Relaxed structures from a DFT study of one Ir atom on free-standing pristine monolayer 1H-WSe2, at 6% biaxial tension

They can include metastable forms and reference structures, such as a clean host or a free molecule. Learned potentials proposed many of the starting structures, and made any amorphous part.

A slab (1 Ir, 54 Se and 27 W atoms, net moment 1 μB), relaxed in r2SCAN+rVV10:
82
Lattice="15.7371 9.0858 0 -15.7371 9.0858 0 0 0 17" pbc="T T F"
Se -3.509 4.06 6.146
Se -12.223 7.057 6.147
Se 10.464 10.093 6.146
Se 1.768 1.022 6.173
Se -7.001 4.04 6.157
Se 0 4.043 6.16
Se 3.509 4.042 6.164
Se 6.998 4.04 6.168
Se -8.74 7.07 6.16
Se -5.247 7.075 6.158
Se -1.749 7.066 6.163
Se 1.749 7.06 6.167
Se 5.246 7.067 6.165
Se 8.741 7.066 6.164
Se 12.233 7.063 6.16
Se -10.476 10.102 6.159
Se -6.988 10.099 6.164
Se -3.497 10.094 6.165
Se -0.001 10.089 6.167
Se 3.496 10.088 6.163
Se 6.985 10.093 6.159
Se 13.963 10.108 6.17
Se -5.241 13.126 6.168
Se -1.747 13.112 6.165
Se 1.748 13.109 6.16
Se 5.244 13.12 6.16
Se -0.004 16.13 6.172
W -13.968 8.063 7.738
W 12.188 11.132 7.73
W -0.008 2.031 7.752
W -8.746 5.048 7.759
W -1.751 5.048 7.763
W 1.749 5.042 7.769
W 8.746 5.05 7.767
W -5.251 5.057 7.757
W 5.249 5.052 7.769
W -10.488 8.078 7.761
W -6.992 8.08 7.763
W -3.498 8.075 7.764
W -0.001 8.072 7.766
W 3.498 8.073 7.767
W 6.992 8.078 7.765
W 10.488 8.078 7.764
W 13.972 8.076 7.752
W -12.204 11.119 7.763
W -8.734 11.105 7.767
W -5.242 11.105 7.767
W -1.751 11.098 7.769
W 1.751 11.096 7.766
W 5.243 11.103 7.763
W 8.731 11.103 7.757
W -3.493 14.134 7.77
W 0.003 14.098 7.763
W 3.498 14.13 7.76
Se -6.998 4.04 9.357
Se -3.51 4.041 9.354
Se -0.004 4.032 9.369
Se 3.503 4.04 9.369
Se 6.999 4.04 9.368
Se -12.235 7.063 9.357
Se -8.742 7.067 9.362
Se -5.248 7.068 9.364
Se -1.751 7.063 9.366
Se 1.748 7.062 9.368
Se 5.248 7.07 9.369
Se 8.743 7.07 9.367
Se 12.242 7.072 9.369
Se -14.044 10.042 9.373
Se -10.479 10.094 9.367
Se -6.989 10.095 9.368
Se -3.498 10.09 9.369
Se 0 10.088 9.368
Se 3.499 10.091 9.368
Se 6.99 10.097 9.364
Se 10.481 10.103 9.355
Se 14.018 10.075 9.392
Se -5.242 13.126 9.369
Se -1.748 13.116 9.37
Se 1.754 13.114 9.365
Se 5.245 13.123 9.362
Se 0.015 16.23 9.378
Ir -0.054 0.04 10.854

A slab (1 Ir, 54 Se and 27 W atoms, net moment 1 μB), relaxed in r2SCAN+rVV10:
82
Lattice="15.7371 9.0858 0 -15.7371 9.0858 0 0 0 17" pbc="T T F"
Se 1.747 7.065 6.143
Se -0.015 16.106 6.146
Se 3.51 16.106 6.146
Se -3.508 4.022 6.163
Se -0.022 4.025 6.167
Se 3.517 4.025 6.167
Se -8.743 7.042 6.164
Se -5.253 7.045 6.167
Se 8.748 7.045 6.166
Se -1.764 7.053 6.156
Se 5.259 7.053 6.156
Se -13.99 10.042 6.167
Se -10.485 10.066 6.157
Se -7 10.075 6.167
Se -3.506 10.075 6.163
Se -0.006 10.073 6.157
Se 3.501 10.073 6.157
Se 7.001 10.075 6.162
Se 10.495 10.075 6.167
Se 13.98 10.066 6.157
Se -8.734 13.108 6.163
Se -5.247 13.101 6.165
Se -1.757 13.094 6.158
Se 1.748 13.093 6.156
Se 5.252 13.094 6.158
Se 8.742 13.101 6.165
Se -3.499 16.128 6.164
W -0.009 1.984 7.747
W 1.747 5.049 7.733
W -12.232 11.069 7.746
W 1.747 17.081 7.73
W -5.252 5.025 7.768
W -1.778 5.046 7.759
W 5.273 5.047 7.759
W -10.493 8.05 7.763
W -6.999 8.054 7.767
W -3.505 8.06 7.765
W -0.005 8.056 7.756
W 3.5 8.056 7.756
W 6.999 8.06 7.765
W 10.494 8.054 7.767
W -8.749 11.084 7.768
W -5.25 11.084 7.767
W -1.754 11.08 7.762
W 1.747 11.078 7.757
W 5.249 11.08 7.762
W 8.745 11.084 7.767
W 12.244 11.085 7.768
W -6.989 14.111 7.768
W -3.499 14.108 7.765
W -0.007 14.099 7.756
W 3.502 14.099 7.756
W 6.993 14.108 7.765
W -1.749 17.135 7.763
Se 1.748 1.027 9.389
Se -3.501 4.019 9.368
Se 0.074 3.991 9.372
Se 3.422 3.991 9.372
Se -8.747 7.042 9.366
Se -5.251 7.047 9.368
Se 8.746 7.047 9.368
Se -1.754 7.054 9.363
Se 1.748 7.05 9.353
Se 5.249 7.054 9.363
Se -10.5 10.072 9.367
Se -7.001 10.074 9.368
Se -3.502 10.076 9.367
Se -0.002 10.071 9.359
Se 3.497 10.071 9.359
Se 6.997 10.076 9.367
Se 10.495 10.074 9.368
Se 13.995 10.072 9.367
Se -8.741 13.105 9.368
Se -5.244 13.101 9.369
Se -1.751 13.096 9.364
Se 1.748 13.094 9.356
Se 5.245 13.095 9.364
Se 8.739 13.101 9.369
Se -3.495 16.128 9.366
Se 0.001 16.115 9.355
Se 3.493 16.116 9.354
Ir 1.748 2.939 10.857

A slab (1 Ir, 54 Se and 27 W atoms, net moment 3 μB), relaxed in r2SCAN+rVV10:
82
Lattice="15.7371 9.0858 0 -15.7371 9.0858 0 0 0 17" pbc="T T F"
Se 12.027 6.944 6.631
Se -6.99 4.035 6.791
Se 3.47 4.008 6.844
Se 6.954 4.016 6.792
Se -3.497 4.075 6.839
Se 5.224 7.045 6.78
Se 8.677 7.048 6.77
Se -8.736 7.061 6.8
Se -5.248 7.087 6.776
Se -1.75 7.091 6.798
Se 1.747 7.077 6.8
Se -10.532 10.088 6.844
Se -7.025 10.088 6.78
Se -3.507 10.101 6.779
Se -0.001 10.102 6.791
Se 3.513 10.084 6.776
Se 6.994 10.085 6.779
Se 10.494 10.124 6.817
Se -5.295 13.077 6.77
Se -1.723 13.113 6.817
Se 1.78 13.106 6.839
Se 5.265 13.112 6.798
Se -0.003 4.075 6.86
Se 3.527 16.132 6.86
Se -1.782 1.079 6.992
Se 0.043 16.09 6.992
Se 1.683 0.972 7.05
W 13.735 7.93 8.293
W -8.723 5.034 8.397
W 5.231 5.047 8.407
W 8.704 5.026 8.375
W -5.268 5.094 8.396
W -1.742 5.12 8.438
W 1.75 5.093 8.435
W -10.452 8.056 8.435
W -6.987 8.083 8.386
W -3.508 8.099 8.386
W -0.002 8.101 8.397
W 3.506 8.08 8.386
W 6.961 8.065 8.38
W 10.427 8.051 8.361
W -8.751 11.093 8.407
W -5.273 11.083 8.38
W -1.764 11.096 8.395
W 1.777 11.064 8.396
W 5.259 11.085 8.386
W 8.727 11.097 8.395
W -3.552 14.091 8.361
W 3.563 14.104 8.438
W 3.51 2.027 8.492
W -3.569 2.112 8.492
W 0.044 14.026 8.492
W -0.023 2.239 8.642
W 1.927 17.033 8.642
Ir 15.224 8.79 9.756
Se 6.983 4.032 9.999
Se 3.51 4.08 10.045
Se -3.554 4.177 10.035
Se -8.686 7.049 10.006
Se 8.694 7.047 9.973
Se 12.105 6.989 9.955
Se -5.253 7.103 9.995
Se -1.762 7.141 10.011
Se 1.761 7.126 10.006
Se 5.236 7.067 9.997
Se -10.449 10.086 10.045
Se -6.999 10.088 9.997
Se -3.519 10.101 9.991
Se -0.003 10.1 9.997
Se 3.524 10.072 9.995
Se 6.987 10.075 9.991
Se 10.435 10.071 10.009
Se 1.839 13.006 10.035
Se -5.288 13.093 9.973
Se -1.798 13.088 10.008
Se 5.303 13.076 10.011
Se 8.745 13.12 9.997
Se 0.025 4.273 10.124
Se -12.025 6.972 10.124
Se 1.839 1.062 10.185
Se -1.85 1.603 10.369
Se 0.462 15.769 10.369

A slab (1 Ir, 54 Se and 27 W atoms, net moment 3 μB), relaxed in r2SCAN+rVV10:
82
Lattice="15.7371 9.0858 0 -15.7371 9.0858 0 0 0 17" pbc="T T F"
Se -3.455 4.207 6.829
Se 8.479 6.913 6.815
Se -1.698 1.232 6.865
Se 3.484 4.037 6.897
Se 0.053 4.151 6.872
Se 11.922 6.946 6.874
Se -12.038 6.989 6.858
Se -8.647 7.007 6.888
Se 5.17 7.046 6.894
Se -5.207 7.087 6.897
Se -1.714 7.138 6.897
Se 1.746 7.121 6.887
Se -10.462 10.036 6.898
Se -7.001 10.047 6.887
Se 10.596 9.985 6.948
Se -13.898 10.104 6.92
Se -3.486 10.121 6.898
Se 3.53 10.098 6.893
Se 7.03 10.06 6.897
Se 0.014 10.153 6.901
Se -8.828 13.038 6.891
Se -5.362 13.037 6.888
Se 1.853 13.103 6.893
Se 5.342 13.073 6.897
Se 8.816 13.063 6.9
Se -1.745 13.188 6.925
Se 0.259 16.116 6.925
W 0.081 2.197 8.5
W -3.448 2.332 8.5
W -8.651 4.998 8.5
W 5.202 5.021 8.5
W 8.607 4.968 8.5
W -5.196 5.067 8.5
W -1.71 5.125 8.5
W 1.761 5.115 8.5
W 10.089 7.792 8.5
W -13.68 7.99 8.5
W -10.378 8.003 8.5
W 6.912 8.027 8.5
W -6.956 8.052 8.5
W -3.469 8.114 8.5
W 0.024 8.138 8.5
W 3.475 8.094 8.5
W 12.533 8.791 8.5
W -8.75 11.038 8.5
W 8.794 11.039 8.5
W -12.187 11.1 8.5
W -5.284 11.055 8.5
W -1.746 11.15 8.5
W 1.801 11.112 8.5
W 5.297 11.067 8.5
W -3.654 14.032 8.5
W 0.125 14.087 8.5
W 3.623 14.1 8.5
Ir -0.714 17.701 8.5
Se -1.698 1.232 10.136
Se 3.484 4.037 10.102
Se 0.053 4.151 10.127
Se 11.922 6.946 10.126
Se -12.038 6.989 10.142
Se -8.647 7.007 10.112
Se 5.17 7.046 10.106
Se -5.207 7.087 10.103
Se -1.714 7.138 10.103
Se 1.746 7.121 10.113
Se -10.462 10.036 10.102
Se -7.001 10.047 10.112
Se 10.596 9.985 10.052
Se -13.898 10.104 10.08
Se -3.486 10.121 10.102
Se 3.53 10.098 10.107
Se 7.03 10.06 10.103
Se 0.014 10.153 10.099
Se -8.828 13.038 10.109
Se -5.362 13.037 10.112
Se 1.853 13.103 10.107
Se 5.342 13.073 10.103
Se 8.817 13.063 10.099
Se -1.745 13.188 10.075
Se 0.259 16.116 10.075
Se -3.455 4.206 10.17
Se 8.479 6.913 10.185

A slab (1 Ir, 54 Se and 27 W atoms, net moment 3 μB), relaxed in r2SCAN+rVV10:
82
Lattice="15.7371 9.0858 0 -15.7371 9.0858 0 0 0 17" pbc="T T F"
Se 11.675 6.857 6.631
Se 0.562 15.943 6.631
Se -1.75 13.018 6.815
Se -5.437 12.984 6.875
Se 1.938 12.984 6.875
Se 1.753 1.069 6.991
Se -1.75 1.164 7.045
Se 6.922 4.012 6.988
Se -6.98 4.053 7.008
Se -3.505 4.089 7.026
Se 0.005 4.089 7.026
Se 3.481 4.053 7.008
Se -12.093 7.046 6.964
Se 8.594 7.046 6.964
Se -8.71 7.054 7.004
Se -5.251 7.074 7.002
Se -1.75 7.078 7
Se 1.752 7.074 7.002
Se 5.21 7.054 7.004
Se -10.498 10.095 7.002
Se -7.04 10.054 6.993
Se -3.528 10.063 6.954
Se 0.028 10.063 6.954
Se 3.54 10.054 6.993
Se 6.999 10.095 7.002
Se 10.484 10.155 6.991
Se 5.315 13.098 6.988
Ir -1.75 15.733 7.245
W -3.7 14.041 8.358
W 0.201 14.041 8.357
W -13.874 8.09 8.507
W 10.374 8.09 8.507
W -1.75 11.088 8.507
W 3.496 2.036 8.604
W -3.508 2.087 8.638
W 0.008 2.087 8.638
W -8.719 5.045 8.612
W 5.219 5.045 8.612
W -5.253 5.082 8.619
W -1.75 5.092 8.624
W 1.754 5.082 8.619
W -10.442 8.071 8.603
W -6.994 8.066 8.612
W -3.505 8.088 8.592
W 0.005 8.088 8.592
W 3.494 8.066 8.612
W 6.942 8.071 8.603
W -8.767 11.093 8.602
W -5.285 11.08 8.564
W 1.786 11.08 8.564
W 5.267 11.093 8.602
W 8.742 11.121 8.604
W -7.055 14.09 8.561
W 3.555 14.09 8.561
W 13.987 8.368 8.707
Se -1.75 13.198 9.949
Se 12.162 7.06 10.008
Se 0.075 16.146 10.008
Se -5.281 13.107 10.14
Se 1.781 13.107 10.14
Se -6.986 4.043 10.22
Se 3.486 4.043 10.22
Se 6.972 4.026 10.2
Se -3.515 4.104 10.229
Se 0.015 4.104 10.229
Se -12.209 7.047 10.16
Se 8.71 7.047 10.16
Se -8.726 7.058 10.223
Se -5.239 7.096 10.218
Se -1.75 7.112 10.207
Se 1.739 7.096 10.218
Se 5.226 7.058 10.223
Se -13.967 10.078 10.183
Se -10.498 10.092 10.208
Se -7.005 10.091 10.198
Se -3.485 10.132 10.155
Se -0.014 10.132 10.155
Se 3.505 10.091 10.198
Se 6.999 10.092 10.208
Se 10.467 10.078 10.183
Se 5.266 13.112 10.2
Se -1.75 1.255 10.369

A slab (1 Ir, 54 Se and 27 W atoms, net moment 3 μB), relaxed in r2SCAN+rVV10:
82
Lattice="15.7371 9.0858 0 -15.7371 9.0858 0 0 0 17" pbc="T T F"
Se -1.857 1.592 6.631
Se 0.456 15.757 6.632
Se -13.906 10.136 6.816
Se 0.018 4.262 6.876
Se -12.032 6.961 6.877
Se 3.503 4.069 6.955
Se -3.561 4.165 6.965
Se -8.694 7.038 6.994
Se 8.688 7.036 7.027
Se -5.26 7.092 7.005
Se -1.769 7.13 6.989
Se 1.754 7.115 6.994
Se 5.23 7.056 7.003
Se -10.457 10.075 6.955
Se -7.006 10.077 7.003
Se -3.526 10.09 7.009
Se -0.01 10.089 7.004
Se 3.517 10.061 7.005
Se 6.981 10.064 7.009
Se 10.429 10.06 6.992
Se 1.832 12.995 6.966
Se -8.76 13.108 7.001
Se -5.293 13.082 7.027
Se -1.804 13.077 6.992
Se 5.295 13.065 6.99
Se 8.738 13.109 7.003
Se -3.638 16.065 7.045
Ir -0.519 17.865 7.243
W -0.03 2.229 8.358
W 1.92 17.022 8.359
W -3.575 2.101 8.508
W -12.234 11.102 8.508
W 0.038 14.016 8.509
W 5.224 5.036 8.593
W -5.275 5.083 8.604
W -1.749 5.11 8.562
W 1.744 5.082 8.565
W -10.459 8.045 8.565
W 10.421 8.04 8.639
W -6.994 8.072 8.614
W -3.515 8.088 8.614
W -0.009 8.09 8.604
W 3.499 8.069 8.614
W 6.955 8.054 8.62
W -8.758 11.083 8.593
W -5.28 11.071 8.62
W -1.771 11.085 8.606
W 1.771 11.052 8.605
W 5.253 11.074 8.614
W 8.721 11.086 8.605
W -7.04 14.101 8.625
W -3.557 14.081 8.639
W 3.555 14.093 8.562
W 7.008 14.109 8.603
W -2.008 17.006 8.706
Se -14.061 10.048 9.95
Se -1.789 1.068 10.01
Se 0.035 16.079 10.01
Se -0.01 4.065 10.141
Se 3.52 16.122 10.141
Se 3.464 3.997 10.156
Se -3.504 4.065 10.161
Se 5.218 7.034 10.219
Se 8.671 7.037 10.23
Se -8.743 7.05 10.199
Se -5.255 7.076 10.224
Se -1.757 7.08 10.202
Se 1.74 7.066 10.2
Se -10.538 10.078 10.156
Se -7.031 10.077 10.219
Se -3.514 10.09 10.221
Se -0.008 10.09 10.21
Se 3.506 10.073 10.224
Se 6.988 10.074 10.221
Se 10.488 10.113 10.183
Se -8.79 13.091 10.208
Se -5.301 13.067 10.23
Se -1.73 13.102 10.184
Se 1.773 13.095 10.162
Se 5.259 13.101 10.202
Se 8.74 13.11 10.209
Se -3.716 16.019 10.369

A slab (54 Se and 27 W atoms), relaxed in r2SCAN+rVV10:
81
Lattice="15.7371 9.0858 0 -15.7371 9.0858 0 0 0 17" pbc="T T F"
Se -3.479 4.264 6.82
Se 8.554 6.937 6.82
Se -1.766 1.221 6.888
Se 3.468 4.006 6.898
Se 0.013 4.146 6.886
Se -12.105 6.992 6.887
Se -8.684 7.025 6.891
Se 5.207 7.026 6.897
Se 12.045 6.977 6.887
Se -5.23 7.12 6.897
Se 1.759 7.099 6.891
Se -1.72 7.162 6.895
Se -14.02 10.036 6.928
Se -10.511 10.049 6.897
Se 10.64 10.008 6.948
Se -7.017 10.07 6.891
Se -3.485 10.136 6.898
Se 0.029 10.135 6.898
Se 3.562 10.066 6.891
Se 7.063 10.059 6.901
Se 1.879 13.044 6.888
Se -8.811 13.051 6.895
Se -5.332 13.059 6.887
Se 5.339 13.069 6.896
Se 8.808 13.082 6.901
Se -1.712 13.18 6.928
Se 0.26 16.003 6.873
W 0.022 2.168 8.5
W -3.432 2.409 8.5
W -8.665 5.009 8.5
W 5.204 5.002 8.5
W -5.217 5.104 8.5
W 1.757 5.09 8.5
W -1.743 5.159 8.5
W 10.185 7.825 8.5
W -10.416 8.028 8.5
W 6.959 8.022 8.5
W -6.983 8.075 8.5
W -3.479 8.135 8.5
W 0.032 8.131 8.5
W 3.503 8.067 8.5
W 12.581 8.889 8.5
W -8.774 11.05 8.5
W -12.261 11.067 8.5
W -5.279 11.076 8.5
W -1.727 11.141 8.5
W 1.828 11.064 8.5
W 5.317 11.056 8.5
W 8.825 11.057 8.5
W -3.613 14.041 8.5
W -7.089 14.072 8.5
W 0.177 14.075 8.5
W 3.607 14.069 8.5
W 1.887 17.036 8.5
Se -1.766 1.221 10.113
Se 3.468 4.006 10.102
Se 0.014 4.147 10.114
Se -12.105 6.992 10.113
Se -8.684 7.025 10.109
Se 5.207 7.026 10.103
Se 12.046 6.977 10.114
Se -5.23 7.12 10.103
Se 1.759 7.099 10.109
Se -1.72 7.162 10.105
Se -14.02 10.036 10.072
Se -10.511 10.049 10.103
Se 10.64 10.008 10.052
Se -7.017 10.07 10.109
Se -3.485 10.136 10.102
Se 0.029 10.135 10.103
Se 3.562 10.065 10.109
Se 7.062 10.059 10.1
Se 1.879 13.044 10.113
Se -8.812 13.051 10.105
Se -5.332 13.059 10.113
Se 5.339 13.069 10.105
Se 8.808 13.082 10.099
Se -1.713 13.18 10.072
Se 0.26 16.003 10.127
Se -3.479 4.264 10.18
Se 8.555 6.937 10.18
